Relaxed point defects in CoPAs (P21/c)

Each is one defect in a periodic cell, named by the atoms that it adds and removes. Nearby atoms may have rearranged, and its site needn't be the most stable one. Unless it was free, the lattice is the bulk crystal's, which may come from another functional.

One interstitial Co atom (As24Co25P24, charge -3), loosely relaxed in r2SCAN:
73
Lattice="1.025 0 10.4349 8.0574 -5.6781 -5.2987 8.0574 5.6781 -5.2987" pbc="T T T"
P 10.797 0.763 -7.025
Co 12.804 -0.045 -6.857
Co 10.144 -2.894 -6.43
As 14.941 -0.744 -6.38
Co 10.195 2.785 -6.405
P 12.167 -2.075 -6.238
As 9.27 -0.723 -6.051
As 12.548 0.746 -4.606
P 9.626 -3.602 -4.422
P 9.64 2.069 -4.436
Co 11.628 -2.767 -4.228
Co 11.663 2.904 -4.212
Co 8.995 0.037 -3.832
Co 14.589 0.196 -3.728
P 11.022 -0.74 -3.617
As 8.104 3.567 -3.535
As 8.117 -2.12 -3.423
As 13.672 -1.994 -3.374
As 11.353 -3.558 -1.984
As 5.594 2.113 -1.979
As 11.359 2.144 -1.968
As 5.647 -3.554 -1.927
P 8.471 -4.904 -1.827
P 8.439 0.742 -1.849
P 14.159 0.796 -1.78
P 2.734 0.762 -1.738
Co 10.489 -0.051 -1.595
Co 16.214 -0.027 -1.593
Co 4.766 -0.046 -1.546
Co 7.772 2.729 -1.46
Co 7.818 -2.901 -1.177
P 9.845 -2.073 -0.986
P 4.138 -2.075 -0.929
P 9.787 3.554 -0.935
As 6.916 -0.754 -0.831
As 12.631 -0.703 -0.819
As 1.235 -0.728 -0.736
As 15.922 0.738 0.606
P 7.581 1.811 0.621
As 10.247 0.719 0.658
As 4.522 0.755 0.711
Co 7.354 3.81 0.655
P 7.282 -3.6 0.846
P 13.02 2.085 0.814
Co 9.322 -2.785 1.019
Co 9.52 2.847 1.165
Co 6.679 0.014 1.417
Co 12.37 0.051 1.41
Co 0.951 0.059 1.467
P 14.375 -0.755 1.558
P 8.707 -0.781 1.657
P 2.978 -0.745 1.699
P 8.715 4.923 1.72
As 5.765 -2.113 1.844
As 11.474 -2.115 1.785
As 11.562 3.573 1.822
As 9.012 -3.559 3.263
As 9.05 2.114 3.313
P 6.107 0.777 3.416
Co 2.414 -0.058 3.714
Co 8.139 -0.053 3.652
Co 5.466 -2.876 4.113
Co 5.451 2.795 4.08
P 7.495 -2.07 4.26
P 7.497 3.613 4.259
As 4.573 -0.713 4.446
As 2.151 0.718 5.941
As 7.859 0.742 5.867
P 4.941 2.087 6.093
Co 6.952 2.906 6.235
Co 6.992 -2.768 6.276
Co 4.317 0.062 6.696
P 6.344 -0.743 6.878

One interstitial Co atom (As24Co25P24, charge +2, atomic moments summing to 1 μB), loosely relaxed in r2SCAN:
73
Lattice="1.025 0 10.4349 8.0574 -5.6781 -5.2987 8.0574 5.6781 -5.2987" pbc="T T T"
P 10.799 0.751 -7.038
Co 12.83 -0.066 -6.862
Co 10.162 -2.897 -6.408
Co 10.164 2.771 -6.391
P 12.195 -2.088 -6.246
As 14.967 -0.725 -6.095
As 9.271 -0.737 -6.039
As 12.559 0.704 -4.642
P 9.627 -3.6 -4.403
P 9.606 2.072 -4.411
Co 11.657 2.9 -4.26
Co 11.659 -2.79 -4.242
Co 14.703 0.043 -3.857
Co 8.988 0.047 -3.798
P 11.015 -0.783 -3.646
As 8.116 -2.114 -3.406
As 8.093 3.56 -3.427
As 11.486 1.962 -2.182
As 11.371 -3.559 -2.004
As 5.672 -3.568 -1.92
P 14.168 0.729 -1.855
As 5.651 2.106 -1.944
P 8.433 -4.901 -1.796
P 8.462 0.758 -1.792
Co 16.201 -0.051 -1.657
P 2.75 0.775 -1.706
Co 4.776 -0.055 -1.553
Co 10.5 -0.08 -1.64
Co 7.814 -2.892 -1.168
Co 7.806 2.78 -1.182
P 9.847 -2.082 -1.004
P 9.701 3.734 -0.989
P 4.155 -2.08 -0.943
As 12.641 -0.765 -0.846
As 6.931 -0.725 -0.793
As 1.206 -0.713 -0.71
Co 11.425 2.795 -0.095
As 10.221 0.704 0.622
As 15.941 0.716 0.581
As 4.493 0.729 0.687
P 7.283 -3.606 0.834
P 13.171 1.922 0.778
P 7.268 2.073 0.831
Co 9.314 -2.766 1.01
Co 9.281 2.916 1.035
Co 6.643 0.05 1.448
Co 12.39 0.016 1.402
Co 0.934 0.057 1.513
P 8.654 -0.776 1.644
P 14.417 -0.787 1.583
P 8.68 4.943 1.638
P 2.965 -0.759 1.686
As 5.76 -2.114 1.811
As 11.475 -2.127 1.788
As 5.755 3.551 1.825
As 11.352 3.71 1.959
As 9.033 -3.559 3.259
As 9.029 2.106 3.273
P 6.13 0.765 3.443
Co 8.146 -0.058 3.636
Co 2.405 -0.025 3.681
Co 5.501 -2.921 4.048
Co 5.474 2.759 4.075
P 7.519 -2.081 4.251
P 7.506 3.598 4.25
As 4.565 -0.711 4.462
As 7.858 0.718 5.877
As 2.148 0.757 5.928
P 4.942 2.075 6.088
Co 6.987 -2.786 6.267
Co 6.975 2.883 6.252
Co 4.29 0.072 6.722
P 6.328 -0.765 6.877

One interstitial Co atom (As24Co25P24, charge -2, atomic moments summing to 0.9 μB), loosely relaxed in r2SCAN:
73
Lattice="1.025 0 10.4349 8.0574 -5.6781 -5.2987 8.0574 5.6781 -5.2987" pbc="T T T"
P 10.79 0.768 -7.023
Co 12.795 -0.04 -6.87
Co 10.148 -2.893 -6.425
As 14.931 -0.72 -6.428
Co 10.192 2.787 -6.399
P 12.17 -2.071 -6.24
As 9.27 -0.726 -6.049
As 12.551 0.747 -4.61
P 9.633 -3.601 -4.419
P 9.641 2.069 -4.429
Co 11.644 -2.765 -4.23
Co 11.665 2.906 -4.211
Co 8.996 0.038 -3.831
Co 14.594 0.184 -3.728
P 11.022 -0.737 -3.619
As 8.105 3.565 -3.53
As 8.118 -2.118 -3.423
As 13.68 -1.985 -3.358
As 11.358 -3.563 -1.982
As 5.59 2.106 -1.987
As 11.359 2.139 -1.971
As 5.644 -3.548 -1.93
P 8.435 0.741 -1.851
P 8.483 -4.893 -1.833
P 14.16 0.798 -1.779
P 2.735 0.763 -1.736
Co 10.485 -0.051 -1.596
Co 16.213 -0.028 -1.586
Co 4.767 -0.048 -1.549
Co 7.759 2.728 -1.441
Co 7.817 -2.903 -1.176
P 9.846 -2.074 -0.986
P 4.138 -2.071 -0.926
P 9.801 3.557 -0.935
As 6.914 -0.758 -0.832
As 12.631 -0.7 -0.818
As 1.236 -0.728 -0.73
As 15.924 0.739 0.609
P 7.59 1.805 0.62
Co 7.349 3.81 0.614
As 10.244 0.717 0.658
As 4.526 0.754 0.708
P 7.279 -3.603 0.847
P 13.017 2.088 0.814
Co 9.32 -2.789 1.019
Co 9.494 2.851 1.167
Co 6.686 0.02 1.414
Co 12.367 0.055 1.412
P 14.371 -0.759 1.548
Co 0.957 0.06 1.469
P 8.71 -0.785 1.66
P 2.982 -0.744 1.701
P 8.709 4.922 1.741
As 5.767 -2.11 1.845
As 11.472 -2.118 1.783
As 11.552 3.57 1.826
As 9.014 -3.559 3.267
As 9.051 2.112 3.324
P 6.114 0.777 3.42
Co 2.416 -0.061 3.718
Co 8.141 -0.054 3.653
Co 5.464 -2.875 4.111
Co 5.458 2.796 4.079
P 7.495 -2.07 4.259
P 7.503 3.613 4.264
As 4.576 -0.715 4.446
As 2.145 0.713 5.943
As 7.858 0.738 5.869
P 4.935 2.083 6.087
Co 6.948 2.9 6.238
Co 6.99 -2.77 6.274
Co 4.311 0.059 6.697
P 6.341 -0.747 6.875

One interstitial As atom (As25Co24P24, charge +1), loosely relaxed in r2SCAN:
73
Lattice="1.025 0 10.4349 8.0574 -5.6781 -5.2987 8.0574 5.6781 -5.2987" pbc="T T T"
P 10.742 0.738 -7.033
Co 12.794 -0.095 -6.918
Co 10.127 -2.941 -6.433
Co 10.126 2.766 -6.421
P 12.167 -2.119 -6.278
As 14.948 -0.774 -6.13
As 12.703 1.017 -4.964
P 9.576 -3.666 -4.448
P 9.607 2.073 -4.412
Co 11.639 -2.936 -4.304
Co 11.639 2.945 -4.283
Co 14.731 0.024 -3.939
Co 8.912 0.067 -3.811
As 10.81 -1.032 -3.624
As 8.052 -2.159 -3.432
As 8.085 3.537 -3.414
P 12.653 0.042 -2.996
As 11.357 -3.612 -1.994
As 5.649 -3.55 -2.013
As 5.641 2.089 -1.958
As 11.359 2.123 -2.007
P 8.42 -4.944 -1.797
P 2.711 0.727 -1.755
P 8.425 0.74 -1.787
Co 16.189 -0.087 -1.665
P 14.207 0.803 -1.728
Co 4.752 -0.069 -1.587
Co 10.432 -0.07 -1.529
Co 7.792 -2.91 -1.187
Co 7.794 2.752 -1.176
P 4.091 -2.064 -1.005
P 9.823 -2.111 -0.984
P 9.804 3.588 -0.998
As 6.901 -0.749 -0.807
As 1.188 -0.755 -0.742
As 12.618 -0.834 -0.654
As 15.9 0.706 0.583
As 4.488 0.661 0.653
As 10.194 0.719 0.659
P 7.261 -3.604 0.814
P 7.294 2.037 0.819
P 12.96 2.069 0.801
Co 9.296 -2.809 1.005
Co 9.293 2.881 1.004
Co 6.633 0.034 1.447
Co 12.331 0.036 1.449
Co 0.901 0.022 1.496
P 8.663 -0.783 1.621
P 14.379 -0.79 1.552
P 8.661 4.898 1.628
P 2.933 -0.768 1.669
As 11.447 -2.155 1.792
As 5.707 3.475 1.812
As 11.444 3.549 1.773
As 5.747 -2.116 1.856
As 8.999 -3.588 3.239
As 8.999 2.096 3.237
P 6.086 0.73 3.455
Co 8.115 -0.076 3.623
Co 2.393 -0.08 3.676
Co 5.448 -2.889 4.101
Co 5.448 2.742 4.087
P 7.484 -2.09 4.234
P 7.486 3.569 4.239
As 10.248 -0.76 4.365
As 4.55 -0.745 4.452
As 7.821 0.717 5.85
As 2.122 0.706 5.924
P 4.925 2.045 6.088
Co 6.945 -2.794 6.224
Co 6.954 2.868 6.244
Co 4.273 0.032 6.681
P 6.308 -0.773 6.843

One interstitial As atom (As25Co24P24, charge +3), loosely relaxed in r2SCAN:
73
Lattice="1.025 0 10.4349 8.0574 -5.6781 -5.2987 8.0574 5.6781 -5.2987" pbc="T T T"
P 10.794 0.78 -7.067
Co 12.814 -0.046 -6.868
Co 10.138 -2.85 -6.593
Co 10.149 2.793 -6.447
P 12.149 -2.065 -6.279
As 9.272 -0.705 -6.097
As 14.96 -0.729 -6.109
As 9.365 -3.472 -4.617
As 12.543 0.708 -4.631
P 9.588 2.04 -4.483
Co 11.745 -2.765 -4.228
Co 11.637 2.848 -4.247
Co 14.691 0.067 -3.87
Co 8.965 0.057 -3.817
P 11.005 -0.759 -3.62
As 8.068 3.524 -3.432
As 7.969 -2.012 -3.348
As 5.632 -3.559 -1.957
As 11.394 2.082 -1.963
As 5.652 2.161 -1.983
P 14.156 0.781 -1.872
P 8.412 -4.94 -1.798
P 8.44 0.781 -1.806
As 11.42 -3.458 -1.676
Co 16.174 -0.037 -1.694
Co 4.754 -0.04 -1.593
Co 10.467 -0.045 -1.618
Co 7.791 -2.895 -1.195
Co 7.814 2.801 -1.195
P 4.115 -2.071 -0.964
P 9.752 -1.999 -0.979
P 9.862 3.58 -0.971
As 12.649 -0.697 -0.86
As 6.915 -0.725 -0.809
As 15.853 0.748 0.523
As 4.79 0.851 0.476
As 10.207 0.753 0.632
P 7.259 -3.585 0.82
P 7.321 2.11 0.84
P 12.983 2.094 0.767
Co 9.293 -2.761 0.986
Co 9.33 2.914 1.016
Co 0.879 0.026 1.418
Co 6.67 0.066 1.443
Co 12.352 0.071 1.362
P 8.688 -0.745 1.62
P 14.37 -0.748 1.559
P 8.661 4.928 1.61
As 11.466 -2.085 1.698
As 5.74 -2.105 1.811
P 2.903 0.944 1.779
As 5.798 3.581 1.848
As 11.481 3.577 1.765
P 2.619 -1.194 1.883
As 8.959 -3.55 3.172
As 9.02 2.126 3.243
P 6.131 0.764 3.461
Co 8.144 -0.043 3.618
Co 2.464 -0.042 3.754
Co 5.457 -2.885 4.056
Co 5.505 2.793 4.07
P 7.487 -2.065 4.216
P 7.51 3.623 4.219
As 4.625 -0.722 4.467
As 7.846 0.745 5.841
As 2.147 0.751 5.97
P 4.958 2.083 6.095
Co 6.947 -2.763 6.229
Co 6.964 2.916 6.224
Co 4.308 0.061 6.676
P 6.319 -0.745 6.835
P 3.731 0.791 8.636
As 2.211 -0.717 9.604

One interstitial As atom (As25Co24P24, charge +5), loosely relaxed in r2SCAN:
73
Lattice="1.025 0 10.4349 8.0574 -5.6781 -5.2987 8.0574 5.6781 -5.2987" pbc="T T T"
P 10.807 0.768 -7.07
Co 12.822 -0.065 -6.899
Co 10.164 -2.869 -6.531
Co 10.174 2.779 -6.449
P 12.207 -2.082 -6.316
As 9.293 -0.71 -6.091
As 14.807 -0.885 -5.99
As 12.555 0.738 -4.65
As 9.574 -3.6 -4.525
P 9.644 2.066 -4.455
Co 11.747 -2.77 -4.318
Co 11.667 2.892 -4.273
Co 14.714 0.044 -3.861
Co 8.999 0.061 -3.825
P 11.052 -0.752 -3.658
As 7.947 -1.97 -3.466
As 8.097 3.507 -3.443
P 9.559 -3.598 -2.198
As 5.624 -3.586 -1.995
As 5.655 2.093 -2.007
As 11.379 2.133 -2.036
P 14.175 0.768 -1.872
P 8.228 -5.222 -1.81
P 2.742 0.765 -1.795
P 8.459 0.784 -1.831
Co 16.218 -0.052 -1.695
Co 4.775 -0.064 -1.618
Co 10.495 -0.031 -1.641
Co 7.785 -2.912 -1.207
Co 7.809 2.771 -1.187
P 4.139 -2.081 -0.986
P 9.851 3.602 -1.012
As 12.664 -0.72 -0.873
P 9.767 -1.851 -0.846
As 1.227 -0.746 -0.786
As 6.905 -0.706 -0.824
As 15.89 0.714 0.515
As 4.525 0.703 0.61
As 10.23 0.762 0.619
P 12.984 2.071 0.739
P 7.28 -3.623 0.834
P 7.314 2.055 0.833
Co 9.318 -2.78 0.98
Co 9.329 2.907 0.979
Co 6.663 0.036 1.421
Co 12.366 0.053 1.357
P 14.389 -0.773 1.539
Co 0.897 -0.011 1.497
P 2.947 -0.794 1.611
P 8.7 -0.746 1.615
P 8.699 4.917 1.608
As 11.489 -2.108 1.723
As 11.48 3.564 1.748
As 5.761 -2.123 1.789
As 5.818 3.568 1.831
As 3.777 1.955 3.067
As 9.012 -3.565 3.193
As 9.053 2.112 3.22
P 6.165 0.728 3.448
Co 8.167 -0.056 3.607
Co 2.386 0.006 3.642
Co 5.475 -2.896 4.035
Co 5.541 2.796 4.078
P 7.498 -2.071 4.198
P 7.558 3.608 4.23
As 4.598 -0.742 4.432
As 7.867 0.738 5.834
As 2.166 0.725 5.929
P 4.968 2.069 6.07
Co 6.956 -2.791 6.208
Co 6.983 2.895 6.221
Co 4.3 0.051 6.649
P 6.323 -0.761 6.817

One interstitial As atom (As25Co24P24, charge -1), loosely relaxed in r2SCAN:
73
Lattice="1.025 0 10.4349 8.0574 -5.6781 -5.2987 8.0574 5.6781 -5.2987" pbc="T T T"
P 10.742 0.739 -7.045
Co 12.796 -0.096 -6.911
Co 10.129 -2.938 -6.445
Co 10.125 2.77 -6.445
P 12.173 -2.132 -6.275
As 14.948 -0.771 -6.133
As 12.611 0.957 -4.92
P 9.588 -3.654 -4.449
P 9.592 2.076 -4.432
Co 11.641 -2.918 -4.289
Co 11.634 2.939 -4.275
Co 14.715 0.016 -3.96
Co 8.863 0.081 -3.866
As 10.819 -0.963 -3.677
As 8.056 -2.144 -3.44
As 8.087 3.542 -3.419
P 12.656 0.043 -2.904
As 5.641 -3.558 -1.993
As 11.354 -3.604 -1.991
As 5.648 2.084 -1.956
As 11.368 2.114 -2.001
P 8.426 -4.941 -1.808
P 2.716 0.728 -1.755
P 8.456 0.727 -1.819
P 14.231 0.808 -1.709
Co 4.753 -0.075 -1.583
Co 16.21 -0.092 -1.639
Co 10.46 -0.065 -1.487
Co 7.781 -2.911 -1.208
Co 7.796 2.745 -1.191
P 4.093 -2.073 -0.992
P 9.827 -2.109 -0.987
P 9.802 3.585 -0.995
As 6.912 -0.743 -0.823
As 1.196 -0.754 -0.745
As 12.635 -0.858 -0.643
As 15.906 0.71 0.595
As 4.482 0.672 0.654
As 10.203 0.718 0.669
P 7.264 -3.609 0.804
P 7.294 2.039 0.81
P 12.965 2.068 0.799
Co 9.301 -2.811 1.025
Co 9.294 2.882 1.01
Co 6.626 0.033 1.429
Co 12.342 0.037 1.447
Co 0.908 0.026 1.485
P 8.659 -0.785 1.622
P 14.385 -0.79 1.56
P 8.642 4.902 1.637
P 2.931 -0.765 1.677
As 11.45 -2.152 1.786
As 5.744 -2.13 1.836
As 5.709 3.489 1.811
As 11.442 3.549 1.765
As 9.001 -3.586 3.248
As 8.992 2.093 3.233
P 6.086 0.725 3.441
Co 8.104 -0.074 3.623
Co 2.404 -0.083 3.693
Co 5.453 -2.887 4.103
Co 5.453 2.732 4.082
P 7.481 -2.087 4.242
P 7.489 3.568 4.241
As 10.243 -0.76 4.34
As 4.555 -0.747 4.45
As 7.799 0.718 5.841
As 2.116 0.703 5.934
P 4.923 2.046 6.086
Co 6.943 -2.796 6.238
Co 6.954 2.867 6.251
Co 4.271 0.031 6.678
P 6.3 -0.775 6.847

One interstitial As atom (As25Co24P24, charge +2, atomic moments summing to 0.9 μB), relaxed in r2SCAN:
73
Lattice="1.025 0 10.4349 8.0574 -5.6781 -5.2987 8.0574 5.6781 -5.2987" pbc="T T T"
P 10.759 0.747 -7.059
Co 12.817 -0.087 -6.921
Co 10.143 -2.937 -6.418
Co 10.126 2.764 -6.434
P 12.19 -2.14 -6.3
As 14.952 -0.764 -6.111
As 12.526 0.826 -4.838
P 9.595 -3.644 -4.427
P 9.574 2.082 -4.43
Co 11.658 -2.893 -4.304
Co 11.628 2.896 -4.272
Co 14.671 0.046 -3.874
As 10.896 -0.861 -3.82
Co 8.888 0.075 -3.821
As 8.074 -2.133 -3.424
As 8.068 3.546 -3.42
P 12.651 -0.016 -2.505
As 5.641 -3.568 -1.985
As 11.34 -3.631 -2.047
As 5.647 2.073 -1.974
As 11.388 2.174 -2.002
P 14.361 1.024 -1.869
P 8.421 -4.944 -1.8
P 8.429 0.744 -1.805
Co 16.169 -0.072 -1.681
P 2.712 0.72 -1.743
Co 4.752 -0.084 -1.58
Co 10.46 -0.064 -1.586
Co 7.79 -2.916 -1.19
Co 7.791 2.755 -1.182
P 4.098 -2.09 -0.985
P 9.837 -2.122 -1.016
P 9.79 3.595 -1.001
As 6.908 -0.754 -0.813
As 1.183 -0.757 -0.745
As 12.439 -1.075 -0.552
As 4.483 0.673 0.65
As 10.194 0.732 0.627
As 15.908 0.716 0.576
P 7.254 -3.599 0.808
P 7.288 2.037 0.81
P 12.983 2.061 0.77
Co 9.292 -2.812 0.996
Co 9.289 2.884 0.993
Co 6.633 0.032 1.434
Co 12.348 0.043 1.417
P 14.396 -0.786 1.546
Co 0.9 0.028 1.491
P 8.664 -0.778 1.599
P 8.647 4.895 1.608
P 2.932 -0.779 1.654
As 11.435 -2.176 1.815
As 5.727 -2.107 1.805
As 5.722 3.464 1.839
As 11.448 3.534 1.759
As 9.027 -3.558 3.242
As 8.99 2.109 3.229
P 6.093 0.711 3.444
Co 8.127 -0.062 3.61
Co 2.396 -0.09 3.664
Co 5.484 -2.821 4.092
Co 5.442 2.676 4.091
P 7.46 3.576 4.225
P 7.52 -2.057 4.255
As 10.259 -0.749 4.342
As 4.548 -0.727 4.454
As 7.812 0.716 5.84
As 2.117 0.703 5.915
P 4.926 2.011 6.109
Co 6.958 -2.788 6.238
Co 6.946 2.866 6.228
Co 4.266 0.015 6.693
P 6.306 -0.78 6.852

One interstitial As atom (As25Co24P24, charge +4, atomic moments summing to 1 μB), loosely relaxed in r2SCAN:
73
Lattice="1.025 0 10.4349 8.0574 -5.6781 -5.2987 8.0574 5.6781 -5.2987" pbc="T T T"
P 10.793 0.78 -7.066
Co 12.816 -0.045 -6.872
Co 10.15 -2.855 -6.557
Co 10.149 2.791 -6.441
P 12.162 -2.061 -6.299
As 9.269 -0.7 -6.09
As 14.958 -0.733 -6.1
As 9.355 -3.454 -4.598
As 12.547 0.703 -4.634
P 9.589 2.039 -4.481
Co 11.716 -2.771 -4.253
Co 11.647 2.839 -4.257
Co 14.691 0.063 -3.864
Co 8.963 0.06 -3.815
P 11.001 -0.757 -3.625
As 8.068 3.52 -3.429
As 7.955 -1.996 -3.337
As 5.628 -3.558 -1.962
As 11.397 2.078 -1.968
As 5.658 2.156 -1.991
P 14.157 0.78 -1.869
P 8.393 -4.922 -1.778
P 8.44 0.782 -1.803
As 11.417 -3.443 -1.691
Co 16.183 -0.039 -1.692
Co 4.753 -0.043 -1.603
Co 10.468 -0.045 -1.622
Co 7.788 -2.89 -1.186
Co 7.816 2.8 -1.191
P 4.115 -2.073 -0.971
P 9.749 -1.992 -0.979
P 9.862 3.573 -0.976
As 12.65 -0.697 -0.856
As 6.914 -0.721 -0.805
As 15.861 0.748 0.527
As 4.802 0.846 0.461
As 10.209 0.752 0.63
P 7.259 -3.589 0.826
P 7.319 2.109 0.844
P 12.982 2.093 0.767
Co 9.296 -2.762 0.985
Co 9.328 2.912 1.008
Co 6.672 0.066 1.446
Co 12.356 0.072 1.367
Co 0.907 0.031 1.471
P 14.374 -0.751 1.558
P 8.691 -0.744 1.622
P 8.661 4.924 1.608
As 11.466 -2.085 1.712
As 5.746 -2.107 1.812
P 2.922 0.942 1.764
As 5.791 3.578 1.848
As 11.476 3.576 1.767
P 2.657 -1.198 1.857
As 8.966 -3.551 3.174
As 9.02 2.125 3.239
P 6.125 0.765 3.461
Co 8.141 -0.042 3.616
Co 2.44 -0.044 3.709
Co 5.457 -2.885 4.056
Co 5.502 2.795 4.072
P 7.487 -2.062 4.215
P 7.511 3.622 4.218
As 4.612 -0.725 4.466
As 7.843 0.747 5.837
As 2.142 0.75 5.955
P 4.954 2.084 6.097
Co 6.945 -2.762 6.226
Co 6.964 2.915 6.22
Co 4.295 0.062 6.676
P 6.314 -0.744 6.827
P 3.733 0.785 8.646
As 2.211 -0.722 9.625

One interstitial P atom (As24Co24P25, charge +1), loosely relaxed in r2SCAN:
73
Lattice="1.025 0 10.4349 8.0574 -5.6781 -5.2987 8.0574 5.6781 -5.2987" pbc="T T T"
P 10.807 0.748 -7.024
Co 12.84 -0.075 -6.858
Co 10.156 -2.89 -6.401
Co 10.166 2.767 -6.369
P 12.199 -2.091 -6.243
As 14.991 -0.738 -6.095
As 9.27 -0.734 -6.037
As 12.56 0.708 -4.643
P 9.622 -3.594 -4.397
P 9.617 2.064 -4.41
Co 11.676 2.896 -4.297
Co 11.66 -2.784 -4.239
Co 14.707 0.042 -3.86
Co 8.981 0.041 -3.801
P 11.013 -0.778 -3.643
As 8.092 -2.12 -3.412
As 8.106 3.553 -3.43
As 11.357 2.018 -2.201
As 11.37 -3.552 -2.01
As 5.67 -3.573 -1.935
P 14.165 0.741 -1.87
As 5.666 2.113 -1.946
P 8.445 -4.911 -1.791
P 8.448 0.743 -1.794
Co 16.197 -0.051 -1.662
P 2.754 0.794 -1.69
Co 10.483 -0.078 -1.638
Co 4.78 -0.047 -1.562
Co 7.813 -2.899 -1.174
Co 7.816 2.766 -1.187
P 9.789 3.667 -1.097
P 4.167 -2.079 -0.952
P 9.843 -2.088 -1.009
As 12.632 -0.756 -0.859
As 6.925 -0.732 -0.791
As 1.196 -0.702 -0.686
P 11.427 2.877 0.088
As 10.242 0.658 0.64
As 15.934 0.705 0.582
As 4.502 0.739 0.678
P 7.277 -3.603 0.828
P 13.15 1.844 0.756
P 7.281 2.074 0.827
Co 9.311 -2.778 1.001
Co 9.292 2.879 1.081
Co 12.387 -0.027 1.425
Co 6.641 0.052 1.442
Co 0.936 0.06 1.515
P 8.647 -0.783 1.639
P 14.424 -0.8 1.592
P 8.684 4.925 1.635
P 2.978 -0.749 1.653
As 5.758 -2.115 1.812
As 11.473 -2.145 1.795
As 5.767 3.551 1.821
As 11.341 3.839 2.084
As 9.024 -3.561 3.252
As 9.037 2.095 3.276
P 6.133 0.771 3.44
Co 8.145 -0.063 3.639
Co 2.424 -0.025 3.651
Co 5.488 -2.912 4.024
Co 5.48 2.774 4.069
P 7.505 -2.084 4.235
P 7.514 3.591 4.243
As 4.561 -0.688 4.459
As 7.854 0.714 5.87
As 2.143 0.751 5.903
P 4.95 2.093 6.082
Co 6.951 -2.792 6.248
Co 6.982 2.884 6.248
Co 4.297 0.12 6.733
P 6.314 -0.76 6.863

One interstitial P atom (As24Co24P25, charge +3), loosely relaxed in r2SCAN:
73
Lattice="1.025 0 10.4349 8.0574 -5.6781 -5.2987 8.0574 5.6781 -5.2987" pbc="T T T"
P 10.791 0.727 -7.002
Co 12.831 -0.074 -6.859
Co 10.152 -2.898 -6.405
Co 10.155 2.765 -6.383
P 12.195 -2.093 -6.251
As 14.975 -0.723 -6.089
As 9.261 -0.75 -6.025
As 12.575 0.697 -4.651
P 9.627 -3.595 -4.403
P 9.597 2.07 -4.419
Co 11.662 2.909 -4.267
Co 11.67 -2.791 -4.249
Co 8.989 0.043 -3.792
Co 14.713 0.043 -3.844
P 11.018 -0.795 -3.652
As 8.102 -2.118 -3.401
As 8.095 3.567 -3.438
As 11.421 1.884 -2.253
As 11.374 -3.541 -2.018
As 5.666 -3.572 -1.911
As 5.666 2.11 -1.95
P 8.425 -4.893 -1.802
P 8.453 0.742 -1.787
P 14.142 0.728 -1.837
Co 16.191 -0.053 -1.666
P 2.746 0.778 -1.705
Co 4.779 -0.052 -1.558
Co 10.48 -0.119 -1.639
Co 7.799 -2.892 -1.161
Co 7.83 2.773 -1.167
P 9.701 3.782 -1.087
P 9.836 -2.103 -1.005
P 4.166 -2.074 -0.927
As 12.636 -0.776 -0.822
As 6.926 -0.731 -0.781
As 1.194 -0.711 -0.709
P 11.398 2.808 -0.152
As 10.247 0.626 0.612
As 15.922 0.722 0.575
As 4.501 0.738 0.675
P 7.302 2.063 0.839
P 7.276 -3.6 0.858
P 13.12 1.941 0.919
Co 9.311 -2.779 1.008
Co 9.362 2.898 0.989
Co 12.379 -0.005 1.442
Co 0.929 0.067 1.503
Co 6.65 0.056 1.451
P 8.649 -0.794 1.649
P 14.416 -0.787 1.581
P 8.703 4.941 1.63
P 2.966 -0.737 1.655
As 11.474 -2.143 1.801
As 5.78 3.553 1.834
As 5.753 -2.1 1.852
As 11.5 3.724 2.004
As 9.034 2.095 3.236
As 9.01 -3.564 3.254
P 6.137 0.779 3.441
Co 8.139 -0.063 3.637
Co 2.407 0.011 3.644
Co 5.424 -2.904 4.102
Co 5.477 2.766 4.079
P 7.49 -2.071 4.248
P 7.511 3.592 4.23
As 4.537 -0.637 4.467
As 7.869 0.728 5.867
As 2.159 0.763 5.92
P 4.952 2.089 6.091
Co 6.987 2.885 6.247
Co 6.966 -2.776 6.251
Co 4.315 0.094 6.72
P 6.349 -0.745 6.873

One interstitial P atom (As24Co24P25, charge -1), loosely relaxed in r2SCAN:
73
Lattice="1.025 0 10.4349 8.0574 -5.6781 -5.2987 8.0574 5.6781 -5.2987" pbc="T T T"
P 10.796 0.737 -7.009
Co 12.832 -0.067 -6.844
Co 10.153 -2.9 -6.409
Co 10.162 2.768 -6.363
P 12.189 -2.089 -6.248
As 14.979 -0.736 -6.103
As 9.26 -0.746 -6.035
As 12.564 0.707 -4.633
P 9.631 -3.601 -4.403
P 9.603 2.067 -4.417
Co 11.663 2.901 -4.279
Co 11.667 -2.787 -4.242
Co 14.708 0.041 -3.865
Co 8.985 0.036 -3.807
P 11.013 -0.786 -3.641
As 8.087 3.563 -3.456
As 8.116 -2.125 -3.401
As 11.346 1.952 -2.226
As 11.364 -3.553 -2.005
As 5.644 2.116 -1.955
As 5.673 -3.573 -1.904
P 14.163 0.756 -1.86
P 8.441 -4.907 -1.804
P 8.44 0.745 -1.803
P 2.75 0.776 -1.709
Co 10.468 -0.103 -1.64
Co 16.2 -0.053 -1.649
Co 4.78 -0.045 -1.544
Co 7.818 -2.901 -1.168
Co 7.769 2.76 -1.238
P 9.722 3.703 -1.091
P 9.841 -2.101 -0.994
P 4.165 -2.077 -0.928
As 6.929 -0.734 -0.788
As 12.633 -0.738 -0.847
As 1.204 -0.718 -0.718
P 11.398 2.833 -0.107
As 10.238 0.676 0.639
As 15.921 0.728 0.586
As 4.506 0.737 0.686
P 7.283 -3.604 0.834
P 7.317 2.086 0.807
P 13.1 1.987 0.883
Co 9.318 -2.786 1.026
Co 9.339 2.871 1.117
Co 12.377 0.01 1.429
Co 6.646 0.057 1.433
Co 0.93 0.056 1.49
P 8.651 -0.784 1.648
P 14.401 -0.779 1.584
P 8.69 4.912 1.647
P 2.968 -0.746 1.662
As 5.75 -2.11 1.806
As 11.482 -2.134 1.791
As 5.781 3.545 1.813
As 11.53 3.702 2.018
As 9.012 -3.557 3.268
As 9.045 2.1 3.286
P 6.136 0.772 3.437
Co 8.146 -0.065 3.651
Co 2.409 -0.015 3.657
Co 5.475 -2.88 3.983
Co 5.47 2.775 4.056
P 7.507 3.594 4.248
P 7.485 -2.091 4.271
As 4.547 -0.692 4.451
As 2.16 0.729 5.933
As 7.861 0.727 5.871
P 4.948 2.092 6.076
Co 6.968 2.892 6.249
Co 7.012 -2.768 6.305
Co 4.323 0.093 6.725
P 6.35 -0.75 6.885
